Relaxed structures from a DFT study of the Ga vacancy at the Ga core of the 30° Shockley partial in GaAs (F-43m)

They can include metastable forms and reference structures, such as a clean host or a free molecule. Learned potentials proposed many of the starting structures, and made any amorphous part.

The defect in the dipole's cell (As288Ga287, charge -3), relaxed in r2SCAN:
575
Lattice="21.4436 -19.6645 0.9696 20.3312 19.6645 -0.8532 0 0 16.0337" pbc="T T T"
As 12.494 9.415 -0.36
Ga 28.742 10.208 -0.286
As 17.2 6.134 -0.181
Ga 26.499 6.906 -0.199
As 19.495 9.393 -0.161
As 26.439 9.372 -0.207
Ga 14.832 10.224 -0.232
Ga 21.818 10.2 -0.156
As 14.855 12.683 -0.206
Ga 24.123 13.472 -0.15
As 21.919 2.852 -0.067
Ga 17.265 3.683 -0.115
Ga 24.239 3.655 -0.091
As 24.17 6.114 -0.147
Ga 19.527 6.938 -0.148
As 21.811 12.658 -0.122
Ga 17.188 13.494 -0.132
As 24.14 15.93 -0.076
Ga 22.032 0.4 0.049
As 17.25 15.948 -0.048
Ga 19.58 16.78 -0.02
As 12.968 -0.455 0.142
Ga 15.214 0.415 0.054
Ga 26.866 -2.825 0.238
Ga 12.985 -2.919 0.288
As 29.293 -6.925 0.401
As 31.639 -3.567 0.394
Ga 10.73 -6.312 0.47
Ga 31.621 -6.039 0.494
As 10.757 -3.898 0.476
As 8.393 -7.014 0.596
Ga 6.103 -2.902 0.719
Ga 33.994 -2.773 0.859
As 6.142 -0.424 0.859
Ga 3.903 0.445 0.965
As 41.223 -0.422 1.097
Ga 38.927 0.414 1.153
As 4.218 2.889 1.201
As 34.137 -0.341 1.266
Ga 6.577 3.693 1.266
As 31.991 3.027 1.423
As 6.634 6.151 1.368
Ga 34.312 3.695 1.491
As 34.488 6.16 1.508
Ga 8.979 6.94 1.556
Ga 29.975 6.943 1.559
Ga 11.328 10.269 1.617
As 11.426 2.814 1.683
As 13.69 6.136 1.723
As 29.892 9.405 1.692
As 9.583 -0.62 1.765
Ga 27.728 3.616 1.756
Ga 13.744 3.679 1.799
As 27.657 6.104 1.789
Ga 16.022 6.949 1.808
As 16.004 9.405 1.786
As 22.972 9.382 1.844
Ga 18.333 10.214 1.84
Ga 25.289 10.188 1.801
As 25.268 12.646 1.835
As 30.061 -0.377 1.949
As 18.435 2.858 1.914
As 25.394 2.859 1.921
Ga 20.755 3.667 1.924
As 20.688 6.121 1.865
Ga 23.012 6.924 1.853
As 18.343 12.67 1.874
Ga 20.665 13.486 1.893
Ga 25.53 0.412 2.005
As 20.712 15.943 1.975
Ga 23.028 16.774 1.957
As 16.276 -0.414 2.115
As 23.223 -0.419 2.052
Ga 11.765 0.398 2.075
Ga 18.577 0.408 2.071
As 18.716 -16.787 2.198
Ga 21.022 -15.96 2.171
As 21.096 -13.504 2.248
As 21.04 -3.687 2.191
Ga 16.406 -2.869 2.217
Ga 23.354 -2.866 2.191
Ga 16.445 -12.697 2.305
Ga 23.412 -12.684 2.259
As 16.487 -10.235 2.331
As 23.443 -10.226 2.288
Ga 18.789 -9.416 2.289
Ga 25.766 -9.406 2.332
As 18.781 -6.959 2.273
As 25.765 -6.951 2.305
Ga 21.091 -6.14 2.256
As 14.114 -3.706 2.307
As 28.057 -3.665 2.281
Ga 30.375 -2.77 2.318
Ga 14.149 -6.165 2.351
Ga 28.091 -6.114 2.377
Ga 9.557 -3.011 2.408
Ga 32.165 0.795 2.361
As 30.448 -10.249 2.483
Ga 11.866 -9.459 2.455
As 11.859 -7.006 2.496
As 32.792 -6.923 2.535
Ga 7.24 -6.207 2.614
As 7.252 -3.758 2.669
Ga 7.495 0.417 2.746
Ga 35.134 -6.135 2.756
As 35.187 -3.682 2.838
Ga 37.541 -2.879 2.935
As 2.836 -0.424 2.974
Ga 0.549 0.421 3.032
As 37.778 -0.429 3.139
Ga 35.487 0.384 3.225
As 7.795 2.832 3.258
As 35.581 2.866 3.42
Ga 33.357 6.957 3.534
Ga 10.168 3.593 3.608
Ga 31.152 3.794 3.575
As 10.162 6.079 3.594
As 31.036 6.232 3.646
As 12.495 9.413 3.65
Ga 12.493 6.939 3.7
Ga 28.75 10.205 3.706
As 14.927 2.857 3.848
As 28.853 2.876 3.828
As 17.194 6.127 3.829
Ga 26.498 6.922 3.776
As 19.496 9.392 3.846
As 26.441 9.385 3.797
Ga 14.83 10.228 3.777
As 14.848 12.688 3.805
As 21.92 2.854 3.941
Ga 17.257 3.672 3.898
Ga 24.234 3.662 3.91
As 24.174 6.12 3.857
Ga 19.522 6.935 3.862
Ga 21.82 10.203 3.851
As 21.822 12.663 3.885
Ga 17.181 13.493 3.881
Ga 24.138 13.481 3.856
As 24.184 15.944 3.929
Ga 22.065 0.403 4.044
Ga 28.932 0.409 3.97
As 17.235 15.947 3.97
Ga 19.562 16.777 3.993
As 19.766 -0.417 4.066
As 26.639 -0.412 4.058
Ga 15.056 0.411 4.088
As 22.18 -16.781 4.167
Ga 17.541 -15.972 4.218
Ga 24.505 -15.95 4.182
As 17.574 -3.692 4.218
As 24.532 -3.687 4.219
Ga 19.876 -2.87 4.185
Ga 26.853 -2.849 4.249
As 12.731 -0.434 4.199
As 17.622 -13.51 4.288
As 24.579 -13.494 4.267
Ga 19.927 -12.691 4.26
Ga 26.909 -12.678 4.331
As 19.956 -10.231 4.29
Ga 15.332 -9.427 4.346
Ga 22.269 -9.411 4.288
As 15.321 -6.972 4.34
As 22.261 -6.956 4.27
Ga 17.622 -6.148 4.279
Ga 24.581 -6.137 4.294
Ga 12.938 -2.886 4.3
As 13.04 -10.258 4.43
As 26.947 -10.217 4.35
As 29.298 -6.923 4.408
As 31.659 -3.571 4.398
Ga 29.282 -9.393 4.459
Ga 10.671 -6.15 4.485
Ga 31.63 -6.046 4.501
As 10.636 -3.664 4.5
As 8.385 -7.001 4.604
Ga 6.172 -2.903 4.721
As 6.419 -0.436 4.817
Ga 32.253 0.656 4.84
Ga 34.04 -2.832 4.852
Ga 4.092 0.418 4.936
As 41.153 -0.423 5.124
Ga 38.86 0.416 5.192
As 4.248 2.876 5.199
As 34.383 -0.429 5.264
Ga 6.594 3.683 5.258
As 6.644 6.144 5.364
Ga 34.496 3.733 5.466
As 34.521 6.181 5.531
As 32.213 2.98 5.62
Ga 8.984 6.94 5.558
Ga 11.328 10.268 5.626
As 11.383 2.79 5.714
As 13.678 6.118 5.736
Ga 29.925 6.974 5.682
As 29.89 9.424 5.709
Ga 13.723 3.654 5.817
Ga 27.699 3.666 5.818
As 27.626 6.128 5.797
Ga 16.014 6.939 5.816
As 16 9.397 5.792
Ga 18.332 10.208 5.847
Ga 25.285 10.183 5.811
As 25.262 12.64 5.85
As 18.439 2.858 5.921
As 25.385 2.857 5.927
Ga 20.756 3.667 5.934
As 20.69 6.121 5.873
Ga 23.012 6.924 5.859
As 22.969 9.381 5.853
As 18.346 12.665 5.879
Ga 20.668 13.484 5.896
As 30.244 -0.341 5.957
Ga 18.595 0.408 6.044
Ga 25.493 0.405 6.047
As 20.72 15.942 5.973
Ga 23.036 16.779 5.951
As 16.301 -0.421 6.062
As 23.195 -0.42 6.078
As 18.707 -16.785 6.206
Ga 21.019 -15.958 6.181
As 21.038 -3.687 6.205
Ga 16.407 -2.875 6.21
Ga 23.351 -2.869 6.204
As 21.093 -13.501 6.256
Ga 16.484 -12.682 6.312
Ga 23.409 -12.676 6.269
As 16.494 -10.225 6.345
As 23.444 -10.219 6.296
Ga 18.797 -9.412 6.3
Ga 25.77 -9.4 6.342
As 18.781 -6.956 6.287
As 25.773 -6.943 6.314
Ga 14.155 -6.17 6.345
Ga 21.092 -6.14 6.269
As 14.116 -3.713 6.285
As 28.076 -3.651 6.288
Ga 30.404 -2.762 6.319
Ga 11.624 0.386 6.272
Ga 11.875 -9.463 6.434
As 11.862 -7.013 6.436
Ga 28.102 -6.107 6.384
As 30.449 -10.25 6.49
As 32.79 -6.924 6.547
Ga 7.234 -6.221 6.632
Ga 9.524 -3.01 6.625
As 7.226 -3.775 6.716
Ga 35.132 -6.137 6.777
As 35.177 -3.684 6.876
As 2.874 -0.416 6.912
Ga 7.352 0.438 6.947
Ga 37.527 -2.873 6.956
Ga 0.581 0.421 6.987
As 37.715 -0.418 7.195
As 9.516 -0.614 7.255
Ga 35.412 0.441 7.321
As 7.757 2.859 7.287
As 35.598 2.898 7.464
Ga 10.146 3.61 7.631
As 10.153 6.09 7.606
Ga 33.368 6.97 7.564
Ga 31.102 3.713 7.67
As 31.065 6.171 7.677
Ga 12.489 6.942 7.71
As 12.494 9.414 7.658
Ga 28.736 10.204 7.73
As 17.2 6.134 7.836
Ga 26.482 6.917 7.816
As 26.434 9.376 7.81
Ga 14.833 10.222 7.786
As 14.857 12.68 7.813
Ga 29.011 0.444 7.925
As 14.947 2.855 7.854
As 28.819 2.886 7.853
Ga 17.263 3.682 7.903
Ga 24.238 3.661 7.931
As 24.163 6.116 7.87
Ga 19.527 6.938 7.87
As 19.495 9.393 7.856
Ga 21.817 10.201 7.862
As 21.81 12.659 7.896
Ga 17.19 13.491 7.885
Ga 24.122 13.471 7.867
As 24.14 15.93 7.941
As 26.701 -0.403 8.041
As 21.921 2.852 7.952
As 17.254 15.945 7.97
Ga 19.584 16.778 7.997
As 19.726 -0.415 8.085
Ga 15.213 0.414 8.071
Ga 22.033 0.399 8.068
As 22.192 -16.782 8.165
Ga 17.57 -15.967 8.238
Ga 24.517 -15.953 8.178
As 17.558 -3.687 8.229
As 24.541 -3.68 8.227
Ga 19.864 -2.867 8.196
As 12.967 -0.456 8.159
As 17.63 -13.506 8.306
As 24.583 -13.497 8.266
Ga 19.935 -12.688 8.272
Ga 26.915 -12.688 8.332
As 19.961 -10.229 8.3
Ga 22.274 -9.408 8.299
As 22.267 -6.953 8.279
Ga 17.611 -6.144 8.29
Ga 24.588 -6.132 8.302
Ga 12.985 -2.921 8.305
Ga 26.865 -2.846 8.255
As 13.022 -10.234 8.445
As 26.948 -10.224 8.357
Ga 15.327 -9.425 8.36
As 15.307 -6.966 8.352
As 29.293 -6.927 8.419
As 31.644 -3.576 8.414
Ga 29.281 -9.398 8.467
Ga 10.73 -6.314 8.486
Ga 31.624 -6.05 8.513
As 10.755 -3.9 8.493
As 8.393 -7.018 8.613
Ga 6.102 -2.901 8.736
Ga 34.004 -2.793 8.875
As 6.141 -0.424 8.876
Ga 3.902 0.445 8.982
As 41.231 -0.424 9.113
Ga 38.938 0.411 9.172
As 4.217 2.889 9.219
As 34.165 -0.36 9.279
Ga 6.577 3.692 9.283
As 6.633 6.15 9.385
Ga 34.482 3.727 9.512
As 34.516 6.177 9.556
Ga 8.978 6.94 9.573
Ga 11.328 10.268 9.636
As 11.425 2.813 9.7
As 32.185 2.998 9.695
As 13.69 6.135 9.74
Ga 29.933 6.965 9.716
As 29.893 9.417 9.715
As 9.582 -0.621 9.782
Ga 13.742 3.679 9.816
As 27.633 6.124 9.819
Ga 16.022 6.948 9.825
As 16.004 9.405 9.804
Ga 25.287 10.187 9.827
As 18.436 2.858 9.931
As 25.398 2.857 9.943
Ga 20.756 3.666 9.946
Ga 27.715 3.662 9.907
As 20.689 6.121 9.883
Ga 23.012 6.925 9.879
As 22.97 9.383 9.862
Ga 18.333 10.213 9.858
As 25.268 12.646 9.853
As 18.343 12.67 9.893
Ga 20.665 13.485 9.911
As 30.043 -0.396 9.988
Ga 25.536 0.406 10.044
As 20.712 15.942 9.994
Ga 23.028 16.773 9.975
As 16.276 -0.415 10.132
As 23.226 -0.416 10.072
Ga 11.765 0.398 10.092
Ga 18.577 0.408 10.089
As 18.733 -16.79 10.216
Ga 21.037 -15.96 10.186
As 21.042 -3.684 10.208
Ga 16.405 -2.87 10.235
Ga 23.357 -2.865 10.211
As 21.099 -13.503 10.267
Ga 16.481 -12.685 10.329
Ga 23.415 -12.683 10.277
As 23.444 -10.226 10.306
Ga 18.797 -9.412 10.308
Ga 25.767 -9.406 10.349
As 18.783 -6.956 10.291
As 25.765 -6.951 10.323
Ga 21.094 -6.138 10.274
As 14.113 -3.707 10.324
As 28.054 -3.669 10.303
Ga 30.377 -2.798 10.342
As 16.493 -10.228 10.353
Ga 14.15 -6.166 10.37
Ga 28.091 -6.12 10.395
Ga 9.556 -3.011 10.425
Ga 32.18 0.659 10.41
As 30.447 -10.25 10.501
Ga 11.875 -9.46 10.489
As 11.859 -7.008 10.513
As 32.792 -6.924 10.555
Ga 7.24 -6.208 10.632
As 7.251 -3.758 10.685
Ga 35.135 -6.137 10.775
Ga 7.495 0.417 10.763
As 35.189 -3.685 10.861
Ga 37.545 -2.884 10.953
As 2.836 -0.424 10.992
Ga 0.55 0.421 11.052
As 37.792 -0.436 11.156
Ga 35.504 0.377 11.248
As 7.794 2.833 11.276
As 35.616 2.855 11.468
Ga 10.168 3.593 11.626
As 10.162 6.079 11.611
Ga 33.364 6.957 11.6
As 31.045 6.234 11.73
Ga 12.493 6.94 11.718
As 12.494 9.413 11.668
Ga 28.75 10.205 11.747
Ga 31.172 3.799 11.806
As 17.194 6.127 11.845
Ga 26.501 6.922 11.85
As 26.442 9.384 11.819
Ga 14.829 10.228 11.795
As 14.847 12.688 11.825
As 14.927 2.857 11.864
As 28.869 2.882 11.904
Ga 17.257 3.672 11.915
As 24.177 6.118 11.88
Ga 19.523 6.935 11.88
As 19.496 9.392 11.864
Ga 21.82 10.203 11.872
As 21.822 12.663 11.903
Ga 17.181 13.493 11.9
Ga 24.138 13.481 11.875
As 24.184 15.944 11.947
Ga 28.945 0.412 12.032
As 21.93 2.855 11.959
Ga 24.249 3.66 11.954
As 17.233 15.947 11.992
Ga 19.56 16.777 12.011
As 19.768 -0.416 12.083
As 26.648 -0.407 12.091
Ga 15.056 0.411 12.105
Ga 22.067 0.404 12.068
As 22.18 -16.781 12.188
Ga 17.564 -15.973 12.237
Ga 24.505 -15.95 12.2
As 17.575 -3.691 12.235
As 24.533 -3.685 12.238
Ga 19.876 -2.869 12.204
As 12.731 -0.434 12.215
As 17.626 -13.511 12.318
As 24.578 -13.494 12.285
Ga 19.929 -12.69 12.28
Ga 26.909 -12.678 12.348
As 19.957 -10.23 12.309
Ga 22.27 -9.41 12.306
As 22.262 -6.954 12.288
Ga 17.622 -6.147 12.298
Ga 24.582 -6.136 12.312
Ga 12.938 -2.886 12.317
Ga 26.855 -2.846 12.275
As 26.947 -10.217 12.368
Ga 15.334 -9.426 12.372
As 15.322 -6.971 12.358
As 29.297 -6.922 12.427
As 31.655 -3.566 12.424
As 13.043 -10.258 12.46
Ga 29.281 -9.392 12.477
Ga 10.671 -6.149 12.505
Ga 31.628 -6.041 12.519
As 10.636 -3.663 12.516
As 8.386 -7.001 12.62
Ga 6.172 -2.903 12.738
As 6.418 -0.436 12.834
Ga 34.035 -2.813 12.868
Ga 32.292 0.79 12.885
Ga 4.091 0.418 12.954
As 41.152 -0.423 13.142
Ga 38.859 0.418 13.216
As 4.247 2.876 13.218
As 34.373 -0.412 13.277
Ga 6.592 3.683 13.276
As 6.644 6.145 13.382
Ga 34.39 3.692 13.473
As 34.505 6.158 13.582
Ga 8.984 6.94 13.575
Ga 11.327 10.272 13.643
As 11.384 2.79 13.731
As 29.893 9.415 13.734
Ga 13.723 3.654 13.834
As 13.678 6.118 13.753
As 27.656 6.114 13.83
Ga 16.014 6.939 13.833
Ga 29.978 6.957 13.841
As 16 9.398 13.809
Ga 25.287 10.183 13.837
As 18.441 2.858 13.936
As 32.136 3.006 13.862
Ga 20.758 3.667 13.95
As 20.691 6.121 13.889
Ga 23.014 6.922 13.884
As 22.97 9.38 13.87
Ga 18.332 10.208 13.864
As 25.262 12.64 13.867
As 18.346 12.665 13.897
Ga 20.668 13.485 13.914
As 30.28 -0.301 13.997
As 25.419 2.863 13.955
Ga 27.77 3.637 13.988
As 20.719 15.943 13.991
Ga 23.034 16.78 13.968
As 16.302 -0.419 14.078
As 23.201 -0.419 14.097
Ga 18.596 0.408 14.06
Ga 25.499 0.415 14.086
As 18.703 -16.785 14.237
Ga 21.014 -15.958 14.202
As 21.038 -3.686 14.223
Ga 16.408 -2.874 14.227
Ga 23.352 -2.866 14.224
As 21.091 -13.501 14.277
Ga 16.454 -12.692 14.338
Ga 23.407 -12.675 14.287
As 23.444 -10.219 14.314
Ga 18.792 -9.414 14.319
As 18.781 -6.957 14.305
As 25.773 -6.941 14.332
Ga 21.09 -6.14 14.287
As 14.117 -3.71 14.302
As 28.079 -3.643 14.309
Ga 30.399 -2.722 14.336
Ga 11.624 0.386 14.289
As 16.491 -10.232 14.366
Ga 25.769 -9.398 14.36
Ga 14.155 -6.167 14.364
Ga 28.102 -6.099 14.402
As 30.449 -10.249 14.507
Ga 11.869 -9.458 14.468
As 11.863 -7.008 14.452
As 32.788 -6.921 14.565
Ga 9.524 -3.009 14.642
Ga 7.234 -6.22 14.651
As 7.226 -3.775 14.731
Ga 35.128 -6.128 14.794
As 35.17 -3.674 14.893
As 2.872 -0.415 14.93
Ga 37.52 -2.865 14.974
Ga 0.579 0.422 15.006
Ga 7.352 0.438 14.964
As 37.699 -0.411 15.213
As 9.516 -0.613 15.272
Ga 35.397 0.469 15.345
As 7.757 2.859 15.304
As 35.555 2.918 15.488
Ga 10.147 3.611 15.648
As 10.154 6.09 15.622
Ga 33.236 6.947 15.583
As 31.07 5.884 15.697
Ga 12.489 6.943 15.726
Ga 29.016 0.587 15.941
As 14.948 2.856 15.87
As 29.117 3.01 15.908
As 19.725 -0.415 16.101
As 26.732 -0.385 16.059
As 22.187 -16.782 16.186
Ga 24.512 -15.953 16.197
As 17.558 -3.686 16.245
As 24.544 -3.677 16.243
Ga 19.863 -2.866 16.212
Ga 17.527 -15.971 16.26
As 17.619 -13.51 16.324
As 24.582 -13.497 16.284
Ga 19.922 -12.69 16.29
Ga 26.914 -12.687 16.349
As 19.958 -10.231 16.317
Ga 22.27 -9.409 16.316
As 22.266 -6.954 16.296
Ga 17.609 -6.142 16.307
Ga 24.586 -6.129 16.318
As 26.948 -10.224 16.374
Ga 15.314 -9.426 16.377
As 15.308 -6.965 16.369
As 13.021 -10.245 16.461
Ga 29.28 -9.395 16.483
